Relaxed point defects in LiTa3O8 (P21/c)

Each is one defect in a periodic cell, named by the atoms that it adds and removes. Nearby atoms may have rearranged, and its site needn't be the most stable one. Unless it was free, the lattice is the bulk crystal's, which may come from another functional.

Mo in place of one Ta atom (Li16MoO128Ta47, atomic moments summing to 0.9 μB), loosely relaxed in r2SCAN:
192
Lattice="7.4633 -10.0887 0.0059 7.4633 10.0887 0.0059 2.9227 0 14.5844" pbc="T T T"
O 9.935 -5.572 0.585
O 2.462 -0.523 0.583
O 9.934 -0.529 0.587
O 9.931 4.517 0.584
O 6.139 -7.237 0.711
O 6.142 -2.185 0.715
O 6.145 2.857 0.714
O 6.143 7.9 0.711
Ta 5.239 1.226 1.142
Ta 12.696 1.226 1.141
Ta 5.236 6.27 1.137
Ta 5.24 -3.814 1.151
Li 8.884 -3.815 1.161
Li 1.417 1.232 1.155
Li 8.881 1.227 1.161
Li 8.883 6.276 1.161
O 7.031 -4.721 1.436
O 7.027 0.323 1.447
O 14.49 0.324 1.444
O 7.03 5.371 1.441
O 3.563 -2.913 1.487
O 11.031 -2.918 1.486
O 3.569 2.126 1.488
O 11.025 2.127 1.486
O 8.521 -7.072 2.262
O 4.7 -5.475 2.26
O 8.519 -2.022 2.262
O 4.698 -0.426 2.267
O 12.166 -0.428 2.269
O 8.516 3.022 2.265
O 4.703 4.618 2.263
O 8.516 8.069 2.266
Ta 6.811 -6.353 2.384
Ta 10.423 -6.358 2.445
Ta 2.959 -1.312 2.44
Ta 6.805 -1.316 2.388
Ta 14.266 -1.309 2.385
Ta 6.805 3.737 2.382
Ta 10.423 3.728 2.442
Ta 10.425 -1.323 2.455
O 9.59 -4.708 3.18
O 5.85 -2.969 3.15
O 13.308 -2.966 3.158
O 2.125 0.347 3.184
O 9.592 0.34 3.19
O 5.847 2.082 3.154
O 13.307 2.074 3.151
O 9.588 5.384 3.185
O 6.81 -5.499 4.148
O 3.064 -2.174 4.125
O 10.528 -2.183 4.13
O 3.069 2.87 4.13
O 10.533 2.863 4.127
O 6.812 -0.438 4.162
O 14.278 -0.443 4.165
O 6.812 4.603 4.16
Ta 5.875 -3.853 4.948
Ta 9.682 -3.863 4.886
Ta 2.234 1.215 4.866
Ta 5.855 1.214 4.931
Ta 9.7 1.207 4.873
Ta 13.322 1.218 4.928
Ta 9.708 6.25 4.87
Ta 5.85 6.257 4.931
O 7.952 -7.991 5.037
O 7.958 -2.927 5.026
O 4.14 0.508 5.047
O 7.96 2.098 5.047
O 11.603 5.552 5.045
O 7.961 7.141 5.05
O 11.601 -4.548 5.06
O 11.609 0.506 5.052
O 9.032 -5.411 5.825
O 1.629 -0.389 5.822
O 9.095 -0.389 5.832
O 9.097 4.65 5.828
O 5.637 -2.206 5.879
O 13.094 -2.195 5.875
O 5.634 2.85 5.875
O 13.082 2.861 5.866
Li 3.783 -1.294 6.146
Li 11.238 -1.292 6.15
Li 11.246 3.77 6.144
Mo 7.407 -6.399 6.208
Li 11.267 -6.35 6.156
Ta 7.423 -1.3 6.17
Ta 14.889 -1.295 6.173
Ta 7.426 3.751 6.171
O 6.534 -4.723 6.577
O 6.516 0.334 6.597
O 13.982 0.338 6.602
O 6.516 5.379 6.598
O 10.189 -8.094 6.735
O 10.191 -3.048 6.734
O 10.194 1.997 6.73
O 10.193 7.04 6.733
O 7.673 -7.04 7.819
O 7.667 -1.998 7.88
O 7.666 3.049 7.878
O 7.663 8.096 7.876
O 11.329 -5.385 8.008
O 3.872 -0.341 8.003
O 11.337 -0.34 8.008
O 11.345 4.705 8.009
Ta 10.428 -3.753 8.432
Ta 2.967 1.288 8.428
Li 6.612 1.291 8.448
Ta 10.429 1.29 8.429
Li 6.615 6.335 8.448
Ta 10.436 6.338 8.432
Li 6.63 -3.755 8.452
Li 14.044 1.239 8.464
O 4.766 -2.854 8.734
O 12.218 -2.857 8.737
O 4.755 2.194 8.734
O 12.228 2.188 8.734
O 8.754 -4.661 8.79
O 8.76 0.391 8.781
O 16.216 0.395 8.782
O 8.767 5.435 8.781
O 9.879 -7.141 9.55
O 6.27 -5.571 9.537
O 9.895 -2.101 9.561
O 6.247 -0.503 9.557
O 13.707 -0.513 9.566
O 9.905 2.947 9.557
O 6.248 4.542 9.554
O 9.899 7.989 9.558
Ta 12 -6.257 9.676
Ta 4.537 -1.219 9.671
Ta 8.153 -1.212 9.729
Ta 11.993 -1.222 9.679
Ta 15.619 -1.215 9.733
Ta 8.158 3.831 9.729
Ta 12.003 3.821 9.672
Ta 8.166 -6.226 9.794
O 11.035 -4.608 10.449
O 3.576 0.438 10.44
O 11.04 0.439 10.445
O 11.055 5.48 10.445
O 7.325 -2.871 10.486
O 14.791 -2.869 10.481
O 7.324 2.179 10.477
O 14.789 2.183 10.468
O 8.284 -5.386 11.45
O 4.546 -2.081 11.449
O 8.261 -0.344 11.416
O 15.727 -0.34 11.416
O 4.541 2.963 11.444
O 12.011 2.962 11.448
O 8.265 4.7 11.414
O 12.005 -2.085 11.454
Ta 7.425 -3.704 12.192
Ta 11.048 -3.739 12.227
Ta 3.582 1.311 12.215
Ta 7.43 1.311 12.166
Ta 11.05 1.305 12.222
Ta 14.893 1.312 12.165
Ta 7.43 6.354 12.165
Ta 11.05 6.351 12.221
O 9.336 -8.061 12.332
O 13.151 -4.62 12.339
O 9.338 -3.019 12.345
O 5.684 0.427 12.335
O 13.154 0.426 12.338
O 9.338 2.02 12.336
O 13.161 5.472 12.34
O 9.34 7.064 12.334
O 6.824 -2.112 13.126
O 14.288 -2.13 13.115
O 6.824 2.915 13.111
O 14.289 2.917 13.109
O 10.825 -5.374 13.165
O 3.353 -0.325 13.156
O 10.827 -0.327 13.162
O 10.828 4.715 13.158
Li 16.429 -1.233 13.449
Li 8.972 3.811 13.445
Li 8.972 -6.275 13.46
Ta 12.617 -6.273 13.468
Ta 5.14 -1.219 13.466
Li 8.975 -1.225 13.451
Ta 12.62 -1.227 13.472
Ta 12.619 3.816 13.467
O 11.71 -7.905 13.889
O 11.713 -2.86 13.892
O 11.713 2.186 13.888
O 11.712 7.229 13.89
O 7.919 -4.511 14.025
O 7.921 0.53 14.017
O 15.382 0.53 14.013
O 7.923 5.57 14.013

Hf in place of one Ta atom (HfLi8O64Ta23, charge +1), loosely relaxed in r2SCAN:
96
Lattice="7.4633 -5.0443 0.0059 7.4633 5.0443 0.0059 2.9227 0 14.5844" pbc="T T T"
O 9.921 -0.449 0.477
O 2.482 -0.509 0.577
O 6.144 -2.167 0.7
O 6.025 2.872 0.749
Ta 12.737 1.22 1.094
Li 8.786 1.316 1.063
Li 8.821 -3.816 1.18
Ta 5.31 1.173 1.239
O 7.009 0.312 1.413
O 14.537 0.331 1.402
O 11.034 2.077 1.47
O 3.525 2.029 2.049
O 8.49 2.994 2.188
O 8.5 -2.013 2.253
Hf 10.328 -0.974 2.332
O 4.677 -0.471 2.292
O 12.249 -0.358 2.26
Ta 2.939 -1.385 2.404
Ta 6.799 -1.366 2.406
Ta 6.795 3.765 2.372
O 5.871 -2.983 3.145
O 2.029 0.201 3.198
O 9.416 0.493 3.22
O 5.952 2.038 3.174
O 10.818 -2.629 3.507
O 10.547 2.836 4.126
O 6.811 -0.464 4.157
O 14.279 -0.461 4.174
Ta 9.672 -4.023 4.885
Ta 5.851 1.163 4.936
Ta 13.286 1.169 4.911
Ta 9.677 1.254 4.937
O 8.053 -2.958 5.013
O 11.584 0.433 5.005
O 4.145 0.423 5.063
O 7.935 2.091 5.105
O 5.68 -2.241 5.847
O 9.147 -0.44 5.795
O 9.075 4.581 5.849
O 5.585 2.82 5.875
Li 3.86 -1.33 6.195
Ta 7.469 -1.33 6.158
Ta 7.339 3.71 6.203
Li 11.29 -1.236 6.327
O 10.235 -3.036 6.642
O 6.551 0.303 6.585
O 13.962 0.335 6.596
O 10.214 2.018 6.746
O 7.693 -1.991 7.873
O 7.63 3.035 7.895
O 3.878 -0.305 7.99
O 11.344 -0.298 8.013
Ta 10.426 -3.718 8.385
Li 6.609 1.283 8.459
Ta 10.428 1.329 8.47
Li 14.067 1.324 8.459
O 8.767 -4.638 8.741
O 12.219 -2.817 8.707
O 12.223 2.236 8.734
O 8.759 0.419 8.78
O 9.898 -2.078 9.531
O 6.263 -0.47 9.548
O 13.709 -0.474 9.557
O 9.89 2.976 9.566
Ta 4.546 -1.172 9.666
Ta 8.163 -1.182 9.74
Ta 11.999 -1.194 9.663
Ta 8.152 3.871 9.732
O 3.572 0.479 10.416
O 11.028 0.469 10.43
O 7.318 -2.835 10.46
O 7.319 2.216 10.499
O 11.997 -2.058 11.444
O 8.26 -0.32 11.436
O 15.725 -0.309 11.411
O 12.003 2.998 11.442
Ta 11.024 -3.731 12.208
Ta 7.422 1.339 12.172
Ta 11.032 1.347 12.207
Ta 14.875 1.343 12.152
O 9.327 -2.993 12.314
O 5.681 0.441 12.327
O 13.135 0.456 12.294
O 9.317 2.048 12.356
O 6.819 -2.11 13.116
O 14.273 -2.095 13.124
O 3.346 -0.31 13.149
O 10.795 -0.292 13.134
Li 8.954 -1.205 13.436
Ta 12.583 -1.218 13.371
Li 8.949 3.82 13.44
Ta 5.152 -1.195 13.45
O 11.709 -2.843 13.877
O 11.695 2.217 13.872
O 15.395 0.528 13.982
O 7.834 0.615 14.098

Hf in place of one Ta atom (HfLi8O64Ta23, atomic moments summing to 0.8 μB), loosely relaxed in r2SCAN:
96
Lattice="7.4633 -5.0443 0.0059 7.4633 5.0443 0.0059 2.9227 0 14.5844" pbc="T T T"
O 2.471 -0.515 0.571
O 9.947 -0.507 0.569
O 6.122 -2.2 0.684
O 6.117 2.864 0.695
Li 8.858 -3.786 1.148
Ta 12.682 1.228 1.121
Ta 5.172 1.25 1.121
Li 8.968 1.27 1.186
O 14.498 0.329 1.421
O 7.094 0.441 1.449
O 3.545 2.138 1.454
O 11.015 2.135 1.473
O 8.583 -2.072 2.242
O 4.704 -0.41 2.239
O 12.163 -0.444 2.24
O 8.513 3.05 2.255
Ta 6.789 3.756 2.347
Ta 2.959 -1.302 2.425
Ta 10.368 -1.318 2.444
Hf 6.771 -1.413 2.462
O 5.896 1.995 3.098
O 5.795 -3.061 3.154
O 2.137 0.346 3.182
O 9.574 0.35 3.184
O 10.571 -2.186 4.133
O 10.529 2.854 4.112
O 14.265 -0.461 4.157
O 6.837 -0.41 4.224
Ta 9.696 -3.824 4.867
Ta 5.849 1.19 4.949
Ta 9.691 1.211 4.875
O 7.956 -2.932 5.025
O 4.138 0.479 5.041
Ta 13.295 1.184 4.951
O 11.587 0.474 5.062
O 7.958 2.097 5.05
O 9.091 -0.393 5.836
O 5.628 2.854 5.843
O 9.09 4.657 5.816
O 5.624 -2.205 5.856
Li 3.772 -1.29 6.135
Li 11.228 -1.298 6.132
Ta 7.414 -1.284 6.164
Ta 7.43 3.748 6.159
O 6.498 0.344 6.628
O 13.985 0.33 6.607
O 10.191 -3.055 6.722
O 10.19 1.998 6.724
O 7.649 -1.997 7.873
O 7.656 3.048 7.867
O 3.87 -0.346 7.996
O 11.332 -0.341 8.002
Ta 10.437 -3.755 8.427
Ta 10.427 1.29 8.428
Li 6.619 1.293 8.483
Li 14.08 1.293 8.463
O 12.224 -2.852 8.73
O 12.219 2.189 8.735
O 8.762 -4.654 8.769
O 8.759 0.387 8.773
O 9.893 -2.107 9.548
O 6.244 -0.5 9.559
O 13.708 -0.498 9.555
O 9.887 2.939 9.551
Ta 4.536 -1.219 9.667
Ta 8.153 -1.222 9.719
Ta 11.999 -1.214 9.669
Ta 8.155 3.838 9.714
O 3.577 0.438 10.433
O 11.034 0.434 10.446
O 7.319 -2.869 10.468
O 7.312 2.173 10.46
O 11.999 -2.079 11.446
O 8.26 -0.346 11.404
O 15.716 -0.346 11.406
O 11.998 2.958 11.448
Ta 7.431 1.309 12.14
Ta 11.041 -3.733 12.216
Ta 11.041 1.304 12.222
Ta 14.884 1.304 12.163
O 9.33 -3.024 12.319
O 5.694 0.42 12.331
O 13.141 0.416 12.328
O 9.331 2.023 12.323
O 6.813 -2.135 13.101
O 14.281 -2.145 13.115
O 3.358 -0.327 13.146
O 10.815 -0.32 13.187
Li 8.951 -1.267 13.445
Li 8.972 3.814 13.441
Ta 5.148 -1.225 13.453
Ta 12.617 -1.228 13.464
O 11.708 -2.859 13.879
O 11.707 2.19 13.883
O 7.95 0.509 14.01
O 15.377 0.514 13.996

Hf in place of one Ta atom (HfLi8O64Ta23, charge +3), loosely relaxed in r2SCAN:
96
Lattice="7.4633 -5.0443 0.0059 7.4633 5.0443 0.0059 2.9227 0 14.5844" pbc="T T T"
O 2.462 -0.476 0.482
O 9.909 -0.48 0.617
O 6.128 -2.185 0.687
O 6.16 2.904 0.691
Li 8.809 -3.752 1.115
Ta 12.713 1.202 1.119
Ta 5.241 1.288 1.132
Li 8.815 1.252 1.085
O 14.488 0.339 1.436
O 7.023 0.356 1.415
O 11.025 2.14 1.468
O 3.576 2.186 1.532
Ta 2.972 -1.247 2.188
O 4.698 -0.38 2.22
O 8.503 -1.991 2.251
Ta 6.788 -1.291 2.31
O 12.144 -0.379 2.29
O 8.55 3.008 2.259
Ta 6.836 3.728 2.358
Ta 10.406 -1.274 2.461
O 5.81 -2.943 3.139
O 2.089 0.368 3.069
O 5.854 2.117 3.138
O 9.527 0.348 3.312
O 6.769 -0.422 4.13
O 14.286 -0.448 4.144
O 10.63 3.061 4.07
O 10.443 -2.117 4.185
Ta 9.64 -3.846 4.714
Ta 9.81 1.565 4.713
Ta 13.271 1.128 4.839
O 7.894 -3.014 4.927
Ta 5.853 1.294 4.948
O 11.527 0.483 5.016
O 7.978 2.159 4.999
O 4.087 0.672 5.132
O 1.685 -0.347 5.823
O 5.465 -2.294 5.879
Hf 7.136 -1.368 5.933
O 5.673 2.92 5.871
Li 3.769 -1.107 6.139
Li 11.519 -1.201 6.217
Ta 7.477 3.793 6.189
O 6.582 0.419 6.541
O 13.978 0.35 6.566
O 10.055 1.799 6.67
O 9.948 -2.863 6.822
O 9.116 -1.703 7.053
O 7.873 -2.044 7.802
O 7.699 3.053 7.87
O 11.351 -0.352 8.004
O 3.892 -0.321 7.978
Li 13.973 1.111 8.44
Ta 10.393 1.237 8.435
Li 6.64 1.267 8.383
Ta 10.459 -3.836 8.68
O 12.214 -2.835 8.693
O 12.231 2.151 8.66
O 8.759 -4.669 8.789
O 8.747 0.35 8.801
O 6.301 -0.612 9.464
O 9.933 2.928 9.522
O 9.902 -2.115 9.61
Ta 4.566 -1.3 9.608
O 13.733 -0.513 9.566
Ta 12.022 -1.222 9.688
Ta 8.158 3.779 9.746
Ta 8.179 -1.191 9.88
O 3.589 0.437 10.412
O 11.032 0.439 10.417
O 7.325 -2.879 10.453
O 7.322 2.156 10.466
O 15.743 -0.358 11.413
O 12.026 2.963 11.414
O 12.021 -2.082 11.45
O 8.28 -0.336 11.508
Ta 14.891 1.279 12.148
Ta 11.02 1.3 12.203
Ta 7.401 1.378 12.211
Ta 11.049 -3.701 12.265
O 9.327 -3.019 12.314
O 5.685 0.433 12.285
O 13.137 0.418 12.331
O 9.325 2.044 12.311
O 6.827 -2.139 13.083
O 14.265 -2.094 13.141
O 3.358 -0.321 13.114
O 10.804 -0.319 13.157
Ta 5.157 -1.245 13.343
Li 8.924 -1.215 13.426
Li 9.023 3.834 13.427
Ta 12.596 -1.175 13.493
O 11.698 2.2 13.843
O 11.695 -2.834 13.899
O 15.375 0.521 14.002
O 7.893 0.572 14.025

Hf in place of one Ta atom (HfLi8O64Ta23, charge +2, atomic moments summing to 0.9 μB), loosely relaxed in r2SCAN:
96
Lattice="7.4633 -5.0443 0.0059 7.4633 5.0443 0.0059 2.9227 0 14.5844" pbc="T T T"
O 9.903 -0.51 0.535
O 2.522 -0.694 0.616
O 6.004 -2.219 0.736
O 6.185 2.782 0.698
Li 8.627 1.179 0.91
Li 8.923 -3.776 1.066
Ta 12.926 1.04 1.13
Ta 5.248 1.166 1.059
O 7.004 0.267 1.419
O 14.615 0.252 1.366
O 3.535 1.971 1.387
O 10.845 1.684 2.023
O 12.313 -0.521 2.214
O 8.471 -1.959 2.3
Hf 10.482 -1.448 2.317
O 4.663 -0.462 2.264
O 8.535 2.995 2.302
Ta 6.741 -1.336 2.406
Ta 6.782 3.631 2.436
Ta 2.84 -1.081 2.57
O 10.164 0.837 2.813
O 5.808 -3.036 3.118
O 5.829 2.049 3.141
O 2.046 0.448 3.21
O 6.754 -0.419 4.141
O 14.27 -0.425 4.146
O 10.513 -2.157 4.185
O 10.507 2.999 4.212
Ta 13.312 1.226 4.942
Ta 9.705 -3.68 5.001
O 7.904 -2.919 5.042
O 11.561 0.54 4.982
Ta 5.807 1.233 4.959
O 7.946 2.155 5.043
O 4.108 0.506 5.055
Ta 9.752 1.43 5.134
O 9.033 -0.297 5.599
O 5.615 -2.16 5.844
O 9.046 4.717 5.846
O 5.606 2.881 5.85
Ta 7.393 -1.254 6.136
Li 11.279 -1.275 6.128
Li 3.845 -1.175 6.192
Ta 7.412 3.796 6.181
O 6.5 0.371 6.597
O 13.912 0.357 6.606
O 10.175 -2.988 6.777
O 10.197 2.077 6.817
O 7.684 -1.946 7.829
O 7.659 3.063 7.869
O 3.875 -0.335 8.009
O 11.338 -0.34 8.003
Ta 10.423 -3.771 8.489
Li 6.631 1.295 8.475
Li 14.068 1.291 8.478
Ta 10.458 1.247 8.583
O 12.237 -2.866 8.722
O 12.24 2.202 8.743
O 8.753 -4.652 8.779
O 8.762 0.397 8.762
O 9.903 -2.106 9.565
O 6.258 -0.49 9.554
O 13.713 -0.496 9.566
O 9.902 2.942 9.59
Ta 12.025 -1.254 9.661
Ta 4.555 -1.209 9.673
Ta 8.149 -1.229 9.721
Ta 8.151 3.82 9.724
O 3.571 0.445 10.429
O 11.031 0.443 10.416
O 7.309 2.171 10.448
O 7.318 -2.875 10.454
O 12.003 -2.096 11.44
O 15.729 -0.36 11.419
O 8.27 -0.348 11.386
O 12.018 2.961 11.456
Ta 7.419 1.304 12.129
Ta 14.888 1.288 12.14
Ta 11.034 -3.746 12.227
Ta 11.033 1.307 12.22
O 9.322 -3.038 12.33
O 5.687 0.403 12.333
O 13.143 0.409 12.308
O 9.324 2.018 12.314
O 6.819 -2.169 13.115
O 14.282 -2.158 13.109
O 10.81 -0.33 13.135
O 3.37 -0.336 13.165
Li 8.944 -1.27 13.405
Ta 5.167 -1.245 13.427
Ta 12.618 -1.232 13.427
Li 8.984 3.77 13.38
O 11.69 -2.859 13.879
O 11.701 2.171 13.865
O 7.933 0.463 13.957
O 15.38 0.491 14.014

Hf in place of one Ta atom (HfLi16O128Ta47, charge -1), loosely relaxed in r2SCAN:
192
Lattice="7.4633 -10.0887 0.0059 7.4633 10.0887 0.0059 2.9227 0 14.5844" pbc="T T T"
O 9.932 -5.529 0.545
O 2.47 -0.53 0.578
O 9.933 -0.517 0.58
O 9.934 4.527 0.576
O 6.128 -7.218 0.707
O 6.145 -2.183 0.709
O 6.156 2.864 0.698
O 6.157 7.921 0.712
Ta 5.234 -3.812 1.14
Ta 5.219 1.247 1.133
Ta 12.701 1.238 1.144
Ta 5.249 6.274 1.136
Li 8.861 -3.811 1.184
Li 8.878 1.243 1.162
Li 1.459 1.261 1.171
Li 8.906 6.293 1.157
O 7.023 -4.713 1.439
O 7.039 0.331 1.442
O 14.496 0.347 1.445
O 3.559 2.072 1.439
O 7.074 5.4 1.413
O 3.564 -2.909 1.481
O 11.046 -2.9 1.483
O 11.022 2.132 1.486
O 4.788 4.664 2.245
O 8.479 -7.094 2.271
O 4.685 -5.459 2.257
O 8.521 -2.006 2.26
O 4.71 -0.425 2.257
O 12.165 -0.416 2.267
O 8.51 3.045 2.257
O 8.524 8.076 2.266
Ta 6.806 -6.351 2.383
Hf 10.426 -6.337 2.438
Ta 2.965 -1.301 2.441
Ta 6.806 -1.292 2.372
Ta 10.427 -1.31 2.44
Ta 14.278 -1.292 2.379
Ta 10.411 3.731 2.437
Ta 6.788 3.777 2.356
O 5.842 -2.959 3.148
O 5.838 2.096 3.14
O 9.521 -4.633 3.184
O 13.321 -2.946 3.151
O 2.128 0.343 3.183
O 9.591 0.353 3.182
O 13.293 2.087 3.156
O 9.591 5.395 3.184
O 3.072 -2.177 4.121
O 10.533 -2.159 4.13
O 10.527 2.872 4.127
O 6.802 -5.481 4.165
O 6.81 -0.431 4.157
O 14.278 -0.431 4.164
O 3.078 2.849 4.212
O 6.825 4.613 4.156
Ta 9.685 -3.828 4.849
Ta 5.853 -3.817 4.926
Ta 5.841 1.224 4.913
Ta 9.697 1.213 4.867
Ta 13.32 1.224 4.936
Ta 2.248 1.254 4.85
Ta 5.848 6.268 4.917
Ta 9.697 6.258 4.868
O 11.594 -4.532 5.023
O 7.945 -2.931 5.049
O 4.144 0.485 5.049
O 11.603 0.511 5.049
O 7.957 2.103 5.04
O 11.604 5.554 5.049
O 7.959 7.146 5.044
O 7.939 -7.989 5.056
O 9.08 -5.419 5.835
O 1.631 -0.39 5.831
O 9.088 -0.384 5.824
O 9.095 4.656 5.825
O 5.621 -2.183 5.871
O 13.096 -2.193 5.865
O 5.629 2.855 5.863
O 13.082 2.857 5.878
Li 11.217 -6.355 6.119
Li 3.764 -1.283 6.146
Li 11.243 -1.285 6.146
Li 11.235 3.762 6.148
Ta 7.418 -6.33 6.165
Ta 7.414 -1.282 6.167
Ta 14.904 -1.277 6.168
Ta 7.418 3.759 6.157
O 6.506 -4.7 6.597
O 13.968 0.337 6.605
O 6.513 0.35 6.589
O 6.51 5.386 6.589
O 10.174 -8.1 6.745
O 10.191 -3.029 6.733
O 10.189 2.004 6.727
O 10.189 7.045 6.728
O 7.654 -7.031 7.876
O 7.656 -1.985 7.874
O 7.661 3.059 7.868
O 7.661 8.1 7.875
O 11.33 -5.38 7.995
O 3.87 -0.337 8.003
O 11.334 -0.33 8.002
O 11.333 4.713 8.003
Li 6.613 -3.747 8.445
Ta 10.429 -3.746 8.419
Ta 2.963 1.293 8.433
Li 6.613 1.299 8.442
Ta 10.429 1.3 8.427
Li 6.613 6.341 8.439
Ta 10.427 6.344 8.43
Li 14.076 1.295 8.452
O 4.759 -2.848 8.729
O 12.223 -2.846 8.732
O 4.757 2.196 8.726
O 12.222 2.199 8.733
O 8.755 -4.644 8.778
O 8.759 0.4 8.774
O 16.217 0.399 8.793
O 8.758 5.443 8.776
O 6.244 4.548 9.547
O 9.892 -7.135 9.557
O 6.242 -5.537 9.554
O 9.896 -2.09 9.554
O 6.245 -0.494 9.552
O 13.706 -0.496 9.559
O 9.895 2.954 9.552
O 9.895 7.996 9.557
Ta 11.994 -6.255 9.665
Ta 8.151 -6.248 9.723
Ta 4.536 -1.212 9.667
Ta 8.153 -1.206 9.724
Ta 11.995 -1.212 9.67
Ta 15.612 -1.211 9.73
Ta 8.148 3.835 9.723
Ta 11.995 3.834 9.671
O 11.041 -4.598 10.44
O 3.578 0.44 10.442
O 11.039 0.447 10.442
O 11.038 5.49 10.442
O 7.321 -2.858 10.474
O 14.784 -2.862 10.48
O 7.326 2.183 10.471
O 14.784 2.186 10.482
O 8.258 -5.381 11.412
O 4.545 -2.079 11.444
O 12.006 -2.073 11.448
O 8.262 -0.337 11.408
O 15.72 -0.339 11.419
O 4.537 2.963 11.432
O 12.007 2.968 11.447
O 8.259 4.709 11.408
Ta 7.431 -3.727 12.162
Ta 11.048 -3.733 12.218
Ta 3.586 1.315 12.219
Ta 7.431 1.317 12.168
Ta 11.05 1.312 12.22
Ta 14.893 1.314 12.167
Ta 7.429 6.359 12.164
Ta 11.047 6.357 12.22
O 9.336 -8.062 12.335
O 13.148 -4.609 12.328
O 9.337 -3.016 12.332
O 5.688 0.431 12.332
O 13.149 0.431 12.339
O 9.34 2.029 12.328
O 13.15 5.476 12.335
O 9.339 7.076 12.33
O 10.818 -5.369 13.147
O 6.824 -2.121 13.108
O 14.286 -2.123 13.115
O 6.826 2.924 13.101
O 14.286 2.921 13.114
O 3.361 -0.325 13.153
O 10.823 -0.323 13.158
O 10.823 4.72 13.154
Li 8.965 -6.269 13.44
Li 8.97 -1.226 13.443
Li 8.969 3.818 13.437
Ta 12.617 -6.261 13.464
Ta 5.153 -1.221 13.46
Ta 12.615 -1.224 13.466
Li 16.432 -1.225 13.45
Ta 12.617 3.823 13.462
O 11.71 -7.896 13.886
O 11.708 -2.854 13.888
O 11.712 2.191 13.887
O 11.713 7.234 13.886
O 7.919 -4.509 14.012
O 7.933 0.529 14.002
O 15.383 0.535 14.02
O 7.932 5.582 14.005

Ru in place of one Ta atom (Li8O64RuTa23, charge -3), loosely relaxed in r2SCAN:
96
Lattice="7.4633 -5.0443 0.0059 7.4633 5.0443 0.0059 2.9227 0 14.5844" pbc="T T T"
O 6.148 -2.229 0.648
O 2.455 -0.528 0.56
O 9.95 -0.528 0.562
O 6.141 2.868 0.696
Li 8.893 -3.849 1.203
Li 8.899 1.223 1.199
Ta 12.728 1.178 1.162
Ta 5.24 1.265 1.172
O 7.048 0.312 1.373
O 14.489 0.297 1.455
O 3.557 2.124 1.462
O 11.053 2.109 1.473
O 8.525 -2.05 2.221
O 4.714 -0.45 2.212
Ta 6.803 -1.327 2.292
O 12.172 -0.453 2.261
O 8.524 3.015 2.254
Ta 2.967 -1.354 2.453
Ta 10.402 -1.296 2.452
Ta 6.79 3.69 2.467
O 5.86 -2.943 3.135
O 9.625 0.339 3.148
O 5.87 2.051 3.118
O 2.17 0.34 3.156
O 6.836 -0.461 4.042
O 10.556 -2.17 4.115
O 10.509 2.88 4.113
O 14.291 -0.466 4.175
Ta 9.764 -3.862 4.865
O 8.019 -3.041 4.992
Ta 9.801 1.087 4.955
O 4.199 0.509 5.055
O 11.685 0.573 5.076
Ta 6.016 1.047 5.097
Ta 13.465 1.481 5.063
O 7.989 2.088 5.055
O 9.05 -0.362 5.771
O 5.663 2.831 5.848
O 9.123 4.637 5.813
Ru 7.246 -1.322 5.915
O 5.314 -2.111 5.972
Li 11.337 -1.289 6.08
Li 3.636 -1.233 6.149
Ta 7.396 3.738 6.09
O 14.016 0.371 6.612
O 10.227 -3.038 6.726
O 6.484 0.395 6.782
O 10.155 2.031 6.78
O 7.632 -1.954 7.832
O 7.643 3.107 7.865
O 3.835 -0.332 8.024
O 11.334 -0.326 8.007
Ta 10.41 -3.729 8.425
Li 14.048 1.317 8.367
Li 6.635 1.294 8.469
Ta 10.416 1.303 8.452
O 8.751 -4.63 8.789
O 12.225 -2.852 8.751
O 8.756 0.421 8.799
O 12.216 2.197 8.774
Ta 8.077 -1.287 9.487
O 9.909 -2.09 9.552
O 6.198 -0.468 9.593
O 13.675 -0.486 9.572
O 9.875 2.957 9.568
Ta 4.508 -1.202 9.676
Ta 11.967 -1.219 9.672
Ta 8.112 3.824 9.694
O 7.32 -2.859 10.481
O 11.032 0.442 10.459
O 3.556 0.453 10.46
O 7.323 2.199 10.489
O 8.219 -0.335 11.355
O 15.701 -0.321 11.395
O 11.999 -2.08 11.458
O 11.985 2.964 11.463
Ta 7.473 1.201 12.134
Ta 11.047 -3.737 12.242
Ta 11.041 1.294 12.239
Ta 14.901 1.315 12.161
O 9.334 -3.014 12.343
O 5.661 0.426 12.346
O 13.148 0.431 12.343
O 9.341 2.033 12.336
O 6.811 -2.123 13.108
O 14.289 -2.132 13.101
O 3.334 -0.331 13.161
O 10.818 -0.339 13.156
Li 8.966 -1.231 13.431
Ta 12.662 -1.25 13.447
Ta 5.139 -1.232 13.46
Li 8.929 3.783 13.459
O 11.709 -2.86 13.899
O 11.709 2.173 13.903
O 7.929 0.545 14.012
O 15.383 0.518 14.017
